Relaxed structures from a DFT study of Mg on Ir's site at the antiphase boundary on (110) in IrAl (Pm-3m)

They can include metastable forms and reference structures, such as a clean host or a free molecule. Learned potentials proposed many of the starting structures, and made any amorphous part.

A guest at one site (Al66Ir65Mg), relaxed in r2SCAN:
132
Lattice="0 8.4674 0 -8.9811 0 0 -1.4968 0.7234 23.4705" pbc="T T T"
Ir -8.977 1.726 0.926
Ir -5.984 1.727 0.926
Ir -2.99 1.727 0.926
Al -7.481 3.844 0.933
Al -4.488 3.844 0.931
Al -1.493 3.844 0.931
Ir -8.978 5.961 0.927
Ir -5.984 5.961 0.927
Ir -2.99 5.961 0.925
Al -7.481 8.077 0.935
Al -4.487 8.077 0.935
Al -1.494 8.077 0.935
Ir -8.978 3.835 3.03
Ir -5.984 3.835 3.03
Ir -2.991 3.835 3.026
Ir -8.977 8.068 3.035
Ir -5.985 8.068 3.035
Ir -2.991 8.069 3.033
Al -7.481 1.716 3.055
Al -4.488 1.715 3.053
Al -1.493 1.715 3.053
Al -7.481 5.952 3.056
Al -4.487 5.953 3.053
Al -1.494 5.953 3.053
Ir -8.979 1.704 5.139
Ir -5.984 1.704 5.14
Ir -2.991 1.702 5.136
Ir -8.98 5.941 5.141
Ir -5.982 5.941 5.141
Ir -2.991 5.944 5.138
Al -7.481 3.822 5.165
Al -4.474 3.823 5.158
Al -1.507 3.823 5.158
Al -7.481 8.058 5.18
Al -4.491 8.056 5.178
Al -1.49 8.056 5.178
Ir -9 3.798 7.21
Ir -5.963 3.799 7.211
Ir -2.991 3.805 7.232
Ir -2.991 8.036 7.24
Al -7.481 1.681 7.32
Al -4.482 1.689 7.313
Al -1.499 1.689 7.313
Al -7.482 5.933 7.301
Al -4.482 5.925 7.32
Al -1.5 5.925 7.319
Ir -8.977 8.044 7.256
Ir -5.986 8.043 7.255
Al -7.482 3.776 9.22
Ir -8.988 1.623 9.398
Ir -5.974 1.621 9.397
Ir -2.991 1.593 9.353
Ir -8.97 5.815 9.356
Ir -5.996 5.813 9.357
Ir -2.992 5.795 9.375
Al -4.466 7.962 9.436
Al -1.516 7.962 9.436
Al -4.492 3.732 9.466
Al -1.49 3.732 9.465
Al -7.482 8 9.465
Al -2.989 0.493 11.645
Mg -7.479 2.466 11.575
Al -2.989 4.633 11.662
Al -9.065 4.765 11.685
Al -5.894 4.766 11.686
Ir -7.478 6.837 11.744
Al -9.088 8.818 11.654
Al -5.87 8.818 11.654
Ir -4.567 2.609 11.777
Ir -1.41 2.608 11.777
Ir -4.434 6.83 11.761
Ir -1.542 6.83 11.762
Ir -7.479 0.439 13.796
Al -9.004 2.503 13.841
Al -5.955 2.503 13.841
Al -2.989 2.501 13.778
Ir -7.479 4.578 13.793
Al -8.97 6.74 13.794
Al -5.988 6.74 13.794
Al -2.989 6.73 13.828
Ir -4.481 4.619 13.876
Ir -1.497 4.619 13.876
Ir -4.477 8.853 13.873
Ir -1.501 8.853 13.874
Al -8.967 4.607 15.92
Al -5.993 4.607 15.92
Al -2.989 4.604 15.941
Al -8.969 8.835 15.919
Al -5.99 8.835 15.919
Al -2.99 8.835 15.941
Ir -7.48 2.486 15.956
Ir -4.482 2.485 15.976
Ir -1.497 2.485 15.976
Ir -7.48 6.724 15.957
Ir -4.493 6.72 15.966
Ir -1.486 6.72 15.966
Al -8.978 2.476 18.053
Al -5.983 2.476 18.052
Al -2.99 2.475 18.062
Ir -7.48 4.589 18.066
Ir -4.489 4.593 18.072
Ir -1.491 4.593 18.072
Al -8.975 6.71 18.052
Al -5.985 6.71 18.052
Al -2.99 6.709 18.051
Ir -7.48 8.832 18.068
Ir -4.489 8.824 18.072
Ir -1.49 8.824 18.072
Ir -7.48 2.467 20.181
Ir -4.488 2.466 20.18
Ir -1.492 2.466 20.179
Al -8.977 4.583 20.17
Al -5.984 4.584 20.17
Al -2.99 4.584 20.169
Ir -7.481 6.7 20.174
Ir -4.488 6.7 20.178
Ir -1.492 6.7 20.178
Al -8.977 8.818 20.171
Al -5.984 8.818 20.171
Al -2.99 8.816 20.17
Al -8.978 2.458 22.289
Al -5.984 2.458 22.289
Al -2.99 2.458 22.288
Ir -7.481 4.577 22.287
Ir -4.487 4.576 22.286
Ir -1.493 4.576 22.287
Al -8.978 6.692 22.288
Al -5.984 6.693 22.288
Al -2.99 6.692 22.287
Ir -7.481 8.808 22.287
Ir -4.487 8.809 22.287
Ir -1.493 8.809 22.287

A guest at one site (Al66Ir65Mg), relaxed in r2SCAN:
132
Lattice="0 8.4674 0 -8.9811 0 0 -1.4968 0.7234 23.4705" pbc="T T T"
Ir -8.978 1.73 0.928
Ir -5.984 1.732 0.93
Ir -2.99 1.73 0.928
Al -7.482 3.846 0.937
Al -4.487 3.846 0.937
Al -1.494 3.847 0.937
Ir -8.978 5.964 0.928
Ir -5.984 5.962 0.93
Ir -2.99 5.964 0.929
Al -7.481 8.08 0.938
Al -4.487 8.08 0.938
Al -1.494 8.08 0.936
Ir -8.978 3.84 3.033
Ir -5.984 3.841 3.034
Ir -2.991 3.84 3.034
Ir -8.978 8.074 3.033
Ir -5.985 8.074 3.033
Ir -2.991 8.074 3.033
Al -7.482 1.723 3.055
Al -4.487 1.723 3.054
Al -1.494 1.723 3.054
Al -7.482 5.956 3.057
Al -4.488 5.956 3.057
Al -1.494 5.956 3.056
Ir -8.979 1.713 5.136
Ir -5.984 1.713 5.136
Ir -2.991 1.713 5.137
Ir -8.979 5.946 5.138
Ir -5.985 5.947 5.139
Ir -2.991 5.947 5.138
Al -7.482 3.83 5.176
Al -4.487 3.83 5.176
Al -1.495 3.83 5.175
Al -7.482 8.061 5.174
Al -4.489 8.062 5.173
Al -1.493 8.062 5.173
Ir -8.979 3.813 7.234
Ir -5.985 3.813 7.235
Ir -2.991 3.815 7.237
Ir -8.979 8.042 7.234
Ir -5.985 8.043 7.234
Ir -2.991 8.043 7.232
Al -7.482 1.698 7.295
Al -4.482 1.701 7.302
Al -1.499 1.7 7.304
Al -7.482 5.933 7.314
Al -4.487 5.931 7.311
Al -1.495 5.931 7.311
Ir -8.979 1.603 9.33
Ir -5.983 1.599 9.329
Ir -2.993 1.585 9.352
Al -7.481 3.741 9.425
Al -4.487 3.736 9.446
Al -1.496 3.737 9.447
Ir -8.99 5.819 9.359
Ir -5.975 5.818 9.359
Ir -2.992 5.816 9.365
Al -7.482 7.967 9.436
Al -4.476 7.97 9.42
Al -1.506 7.972 9.42
Al -5.926 0.452 11.55
Al -9.032 0.453 11.55
Al -2.989 4.684 11.649
Al -2.988 0.454 11.656
Ir -4.479 2.605 11.744
Ir -1.495 2.607 11.745
Al -8.984 4.68 11.651
Al -5.975 4.678 11.653
Ir -4.499 6.844 11.735
Ir -1.478 6.846 11.736
Ir -7.479 2.567 11.776
Ir -7.481 6.852 11.792
Mg -7.479 8.834 13.74
Al -9.021 2.549 13.8
Al -5.938 2.549 13.799
Al -2.989 2.464 13.79
Al -9.016 6.663 13.804
Al -5.944 6.663 13.803
Al -2.989 6.747 13.784
Ir -7.48 4.607 13.867
Ir -4.466 4.614 13.869
Ir -1.512 4.614 13.869
Ir -4.532 8.841 13.868
Ir -1.445 8.843 13.869
Ir -7.479 2.453 15.942
Al -8.967 4.594 15.946
Al -5.993 4.594 15.946
Al -2.989 4.594 15.943
Ir -7.479 6.734 15.942
Al -2.989 8.828 15.914
Ir -4.482 2.476 15.968
Ir -1.495 2.477 15.968
Ir -4.481 6.711 15.969
Ir -1.497 6.711 15.969
Al -8.993 8.828 15.965
Al -5.966 8.828 15.965
Al -8.969 2.474 18.052
Al -5.991 2.474 18.052
Al -2.989 2.469 18.056
Ir -7.48 4.588 18.097
Ir -4.487 4.585 18.074
Ir -1.492 4.585 18.075
Al -8.97 6.699 18.052
Al -5.99 6.699 18.052
Al -2.989 6.702 18.057
Ir -7.48 8.819 18.075
Ir -4.483 8.818 18.08
Ir -1.496 8.819 18.08
Ir -7.48 2.455 20.189
Ir -4.487 2.463 20.181
Ir -1.492 2.463 20.181
Al -8.976 4.58 20.178
Al -5.985 4.58 20.178
Al -2.99 4.58 20.174
Ir -7.48 6.705 20.191
Ir -4.487 6.695 20.182
Ir -1.492 6.695 20.182
Al -8.977 8.813 20.176
Al -5.984 8.814 20.176
Al -2.99 8.813 20.178
Al -8.977 2.457 22.292
Al -5.984 2.457 22.291
Al -2.99 2.459 22.289
Ir -7.481 4.575 22.292
Ir -4.487 4.575 22.291
Ir -1.493 4.575 22.291
Al -8.978 6.693 22.292
Al -5.984 6.693 22.292
Al -2.99 6.691 22.29
Ir -7.481 8.809 22.298
Ir -4.487 8.809 22.291
Ir -1.494 8.809 22.291

A guest at one site (Al66Ir65Mg), relaxed in r2SCAN:
132
Lattice="0 8.4674 0 -8.9811 0 0 -1.4968 0.7234 23.4705" pbc="T T T"
Ir -8.979 1.731 0.931
Ir -5.984 1.732 0.938
Ir -2.99 1.731 0.931
Al -7.481 3.847 0.94
Al -4.487 3.847 0.94
Al -1.494 3.848 0.937
Ir -8.978 5.965 0.931
Ir -5.984 5.965 0.933
Ir -2.991 5.965 0.931
Al -7.481 8.082 0.94
Al -4.487 8.082 0.94
Al -1.494 8.081 0.937
Ir -8.978 3.844 3.035
Ir -5.984 3.846 3.037
Ir -2.99 3.844 3.035
Ir -8.978 8.078 3.035
Ir -5.984 8.078 3.037
Ir -2.99 8.078 3.036
Al -7.481 1.727 3.059
Al -4.487 1.727 3.059
Al -1.494 1.726 3.058
Al -7.482 5.96 3.059
Al -4.487 5.96 3.059
Al -1.494 5.96 3.058
Ir -8.978 1.719 5.14
Ir -5.985 1.719 5.14
Ir -2.991 1.719 5.14
Ir -8.978 5.953 5.14
Ir -5.985 5.953 5.141
Ir -2.991 5.952 5.139
Al -7.481 3.835 5.179
Al -4.488 3.835 5.178
Al -1.494 3.835 5.178
Al -7.481 8.068 5.179
Al -4.487 8.068 5.179
Al -1.494 8.068 5.178
Ir -8.978 3.817 7.238
Ir -5.985 3.817 7.238
Ir -2.991 3.817 7.238
Ir -8.979 8.052 7.238
Ir -5.984 8.052 7.238
Ir -2.991 8.051 7.237
Al -7.482 1.705 7.314
Al -4.488 1.705 7.312
Al -1.494 1.705 7.312
Al -7.481 5.939 7.313
Al -4.486 5.94 7.309
Al -1.495 5.939 7.31
Ir -8.98 1.586 9.358
Ir -5.986 1.585 9.358
Ir -2.991 1.582 9.357
Al -7.482 3.745 9.441
Al -4.485 3.743 9.438
Al -1.497 3.745 9.438
Ir -8.984 5.82 9.353
Ir -5.977 5.818 9.353
Ir -2.992 5.823 9.356
Al -7.481 7.974 9.434
Al -4.489 7.975 9.443
Al -1.493 7.975 9.444
Al -8.971 0.446 11.65
Al -5.989 0.445 11.65
Al -2.989 0.443 11.648
Al -8.977 4.684 11.648
Al -5.982 4.683 11.648
Al -2.989 4.693 11.645
Ir -7.48 2.606 11.722
Ir -4.466 2.606 11.718
Ir -1.512 2.608 11.717
Ir -7.48 6.821 11.715
Ir -4.49 6.839 11.731
Ir -1.487 6.84 11.733
Al -9.019 2.487 13.724
Al -5.941 2.486 13.724
Al -2.989 2.488 13.801
Ir -4.48 4.615 13.849
Ir -1.5 4.615 13.85
Al -8.966 6.723 13.773
Al -5.994 6.723 13.772
Al -2.989 6.722 13.779
Ir -7.48 4.593 13.878
Ir -4.481 8.838 13.854
Ir -1.498 8.839 13.854
Ir -7.48 8.858 13.879
Mg -7.48 2.471 15.89
Al -9.006 4.635 15.927
Al -5.954 4.635 15.926
Al -2.99 4.564 15.923
Al -9.004 8.779 15.929
Al -5.956 8.779 15.929
Al -2.989 8.849 15.926
Ir -4.529 2.471 15.964
Ir -1.449 2.472 15.964
Ir -7.48 6.705 15.961
Ir -4.473 6.705 15.963
Ir -1.506 6.706 15.963
Al -2.989 2.463 18.032
Al -8.994 2.463 18.082
Al -5.966 2.462 18.082
Ir -7.48 4.564 18.059
Ir -4.481 4.582 18.077
Ir -1.497 4.583 18.077
Al -8.963 6.697 18.065
Al -5.997 6.697 18.065
Al -2.989 6.696 18.056
Ir -7.48 8.829 18.06
Ir -4.481 8.808 18.079
Ir -1.498 8.808 18.079
Ir -7.48 2.458 20.189
Ir -4.484 2.458 20.188
Ir -1.496 2.458 20.188
Al -8.969 4.581 20.171
Al -5.992 4.581 20.17
Al -2.99 4.576 20.172
Ir -7.48 6.693 20.213
Ir -4.486 6.692 20.184
Ir -1.494 6.692 20.185
Al -8.969 8.804 20.171
Al -5.992 8.804 20.171
Al -2.99 8.809 20.174
Al -8.977 2.456 22.294
Al -5.984 2.457 22.294
Al -2.99 2.457 22.295
Ir -7.481 4.566 22.302
Ir -4.487 4.574 22.292
Ir -1.493 4.574 22.292
Al -8.976 6.69 22.296
Al -5.985 6.69 22.296
Al -2.99 6.69 22.291
Ir -7.481 8.816 22.304
Ir -4.487 8.807 22.292
Ir -1.493 8.807 22.293

A guest at one site (Al66Ir65Mg), relaxed in r2SCAN:
132
Lattice="0 8.4674 0 -8.9811 0 0 -1.4968 0.7234 23.4705" pbc="T T T"
Ir -8.982 1.732 0.939
Ir -5.984 1.733 0.941
Ir -2.986 1.732 0.939
Al -7.473 3.854 0.937
Al -4.495 3.854 0.937
Al -1.494 3.85 0.94
Ir -8.98 5.966 0.936
Ir -2.989 5.966 0.936
Al -7.473 8.077 0.938
Al -4.495 8.077 0.938
Al -1.494 8.081 0.94
Ir -5.984 5.966 0.961
Ir -8.978 3.846 3.04
Ir -5.984 3.839 3.049
Ir -2.991 3.846 3.04
Ir -8.978 8.079 3.04
Ir -5.985 8.086 3.049
Ir -2.991 8.079 3.04
Al -7.481 1.727 3.063
Al -4.488 1.727 3.063
Al -1.494 1.727 3.066
Al -7.48 5.961 3.065
Al -4.489 5.961 3.065
Al -1.494 5.961 3.062
Ir -8.979 1.72 5.147
Ir -2.991 1.719 5.147
Ir -8.978 5.953 5.146
Ir -5.985 5.954 5.149
Ir -2.991 5.953 5.147
Ir -5.985 1.72 5.152
Al -7.481 3.835 5.184
Al -4.488 3.835 5.184
Al -1.494 3.836 5.182
Al -7.481 8.07 5.184
Al -4.488 8.07 5.184
Al -1.494 8.069 5.182
Ir -8.979 3.818 7.244
Ir -5.985 3.819 7.246
Ir -2.991 3.818 7.245
Ir -8.979 8.051 7.244
Ir -5.985 8.051 7.246
Ir -2.991 8.051 7.245
Al -7.481 1.706 7.317
Al -4.487 1.706 7.318
Al -1.495 1.705 7.317
Al -7.482 5.939 7.318
Al -4.487 5.939 7.318
Al -1.494 5.939 7.317
Ir -8.979 1.586 9.362
Ir -5.984 1.585 9.363
Ir -2.991 1.585 9.364
Al -7.482 3.742 9.446
Al -4.488 3.742 9.447
Al -1.495 3.742 9.447
Ir -8.979 5.82 9.364
Ir -5.985 5.82 9.364
Ir -2.991 5.819 9.364
Al -7.482 7.976 9.447
Al -4.488 7.975 9.448
Al -1.495 7.976 9.448
Al -8.977 0.448 11.65
Al -5.982 0.448 11.651
Al -2.989 0.447 11.652
Ir -7.479 2.601 11.727
Ir -4.487 2.603 11.731
Ir -1.491 2.604 11.731
Al -8.976 4.682 11.651
Al -5.983 4.681 11.651
Al -2.989 4.682 11.652
Ir -7.48 6.838 11.73
Ir -4.486 6.837 11.734
Ir -1.492 6.838 11.733
Al -8.976 2.485 13.779
Al -5.983 2.485 13.779
Al -2.989 2.485 13.775
Ir -7.48 4.6 13.843
Al -8.975 6.718 13.779
Al -5.985 6.718 13.779
Al -2.989 6.719 13.782
Ir -7.48 8.845 13.844
Ir -4.486 4.606 13.852
Ir -1.492 4.607 13.852
Ir -4.486 8.84 13.853
Ir -1.492 8.84 13.852
Ir -7.48 2.471 15.944
Ir -4.479 2.471 15.945
Ir -1.499 2.471 15.945
Al -8.969 4.593 15.918
Al -5.99 4.593 15.918
Al -2.989 4.591 15.917
Ir -7.48 6.704 15.928
Al -8.969 8.818 15.919
Al -5.991 8.818 15.919
Al -2.989 8.821 15.917
Ir -4.484 6.705 15.95
Ir -1.494 6.705 15.95
Al -9.003 2.463 18.002
Al -5.957 2.463 18.002
Al -8.962 6.697 18.029
Al -5.997 6.697 18.029
Al -2.989 6.697 18.039
Al -2.989 2.464 18.06
Ir -7.48 4.565 18.078
Ir -4.48 4.586 18.056
Ir -1.499 4.587 18.056
Ir -7.48 8.825 18.078
Ir -4.48 8.806 18.056
Ir -1.5 8.806 18.056
Mg -7.48 2.459 20.16
Ir -4.526 2.458 20.177
Ir -1.454 2.459 20.177
Al -9.003 4.614 20.167
Al -5.957 4.614 20.167
Al -2.99 4.551 20.166
Ir -7.48 6.692 20.176
Ir -4.476 6.693 20.176
Ir -1.504 6.693 20.176
Al -9.002 8.773 20.167
Al -5.959 8.773 20.167
Al -2.99 8.835 20.166
Al -9 2.457 22.324
Al -5.96 2.457 22.324
Al -2.99 2.458 22.27
Ir -7.48 4.561 22.279
Ir -4.48 4.581 22.298
Ir -1.499 4.581 22.298
Al -8.963 6.691 22.302
Al -5.999 6.691 22.302
Al -2.99 6.691 22.292
Ir -7.481 8.822 22.278
Ir -4.48 8.801 22.298
Ir -1.5 8.801 22.298

A guest at one site (Al66Ir65Mg), relaxed in r2SCAN:
132
Lattice="0 8.4674 0 -8.9811 0 0 -1.4968 0.7234 23.4705" pbc="T T T"
Ir -8.984 1.739 0.938
Ir -5.984 1.719 0.917
Ir -2.984 1.739 0.938
Al -1.494 3.848 0.941
Ir -8.984 5.959 0.938
Ir -5.984 5.98 0.917
Ir -2.984 5.958 0.938
Al -1.494 8.082 0.919
Al -7.466 3.848 0.951
Al -4.502 3.848 0.951
Al -7.506 8.082 0.975
Al -4.462 8.082 0.975
Ir -8.98 3.845 3.044
Ir -2.989 3.845 3.044
Ir -8.984 8.079 3.048
Ir -5.984 8.08 3.049
Ir -2.985 8.079 3.048
Al -7.473 1.732 3.059
Al -4.495 1.732 3.059
Al -1.494 1.729 3.062
Ir -5.984 3.845 3.067
Al -7.473 5.956 3.06
Al -4.496 5.956 3.06
Al -1.494 5.959 3.062
Ir -8.978 1.72 5.148
Ir -2.991 1.719 5.148
Ir -8.978 5.953 5.148
Ir -2.991 5.953 5.148
Ir -5.985 1.714 5.157
Al -7.48 3.835 5.187
Al -4.489 3.835 5.187
Al -1.494 3.835 5.184
Ir -5.985 5.96 5.156
Al -7.481 8.069 5.187
Al -4.488 8.069 5.187
Al -1.494 8.069 5.19
Ir -8.978 3.818 7.248
Ir -5.985 3.818 7.25
Ir -2.991 3.818 7.248
Ir -8.979 8.052 7.248
Ir -2.991 8.051 7.249
Al -7.481 1.705 7.32
Al -4.488 1.705 7.32
Al -1.494 1.706 7.318
Al -7.481 5.94 7.319
Al -4.488 5.94 7.319
Al -1.494 5.939 7.318
Ir -5.985 8.053 7.254
Ir -8.979 1.587 9.366
Ir -5.984 1.587 9.369
Ir -2.991 1.586 9.367
Al -7.482 3.742 9.449
Al -4.488 3.742 9.45
Al -1.494 3.742 9.449
Ir -8.979 5.82 9.365
Ir -5.985 5.819 9.366
Ir -2.991 5.82 9.366
Al -7.482 7.976 9.449
Al -1.494 7.976 9.449
Al -4.488 7.975 9.45
Al -8.976 0.449 11.651
Al -5.983 0.448 11.652
Al -2.989 0.448 11.652
Ir -7.479 2.605 11.735
Ir -4.486 2.604 11.736
Ir -1.492 2.605 11.735
Al -8.977 4.683 11.652
Al -5.982 4.682 11.653
Al -2.989 4.682 11.653
Ir -7.48 6.837 11.733
Ir -4.486 6.837 11.736
Ir -1.492 6.838 11.735
Al -8.976 2.484 13.783
Al -5.983 2.484 13.783
Al -2.989 2.486 13.784
Al -8.977 6.719 13.782
Al -5.983 6.719 13.782
Al -2.989 6.719 13.784
Ir -7.48 8.839 13.848
Ir -7.48 4.607 13.852
Ir -4.486 4.607 13.854
Ir -1.492 4.607 13.854
Ir -4.486 8.84 13.853
Ir -1.492 8.841 13.853
Ir -7.48 2.465 15.945
Al -8.975 4.589 15.914
Al -5.984 4.589 15.914
Al -2.989 4.589 15.917
Ir -7.48 6.711 15.945
Al -8.976 8.823 15.915
Al -5.984 8.823 15.915
Al -2.989 8.823 15.912
Ir -4.486 2.471 15.954
Ir -1.492 2.471 15.953
Ir -4.486 6.705 15.954
Ir -1.492 6.705 15.953
Al -8.969 2.468 18.042
Al -5.991 2.468 18.042
Al -2.989 2.465 18.04
Ir -7.48 4.579 18.034
Al -8.969 6.692 18.042
Al -5.991 6.692 18.042
Al -2.989 6.695 18.04
Ir -4.484 4.579 18.058
Ir -1.494 4.579 18.058
Ir -7.48 8.812 18.053
Ir -4.481 8.813 18.054
Ir -1.498 8.813 18.054
Al -9.002 8.81 20.126
Al -5.959 8.809 20.126
Ir -7.48 2.445 20.184
Ir -4.48 2.466 20.164
Ir -1.499 2.466 20.164
Al -8.963 4.576 20.15
Al -5.998 4.576 20.15
Al -2.99 4.576 20.16
Ir -7.481 6.705 20.184
Ir -4.48 6.685 20.164
Ir -1.5 6.685 20.164
Al -2.99 8.81 20.182
Al -2.99 2.432 22.286
Al -9.003 2.495 22.287
Al -5.959 2.494 22.286
Ir -7.481 4.574 22.286
Ir -4.476 4.574 22.286
Ir -1.504 4.574 22.286
Al -9.003 6.653 22.286
Al -5.959 6.653 22.286
Al -2.99 6.716 22.286
Mg -7.481 8.808 22.286
Ir -4.526 8.807 22.286
Ir -1.454 8.808 22.286
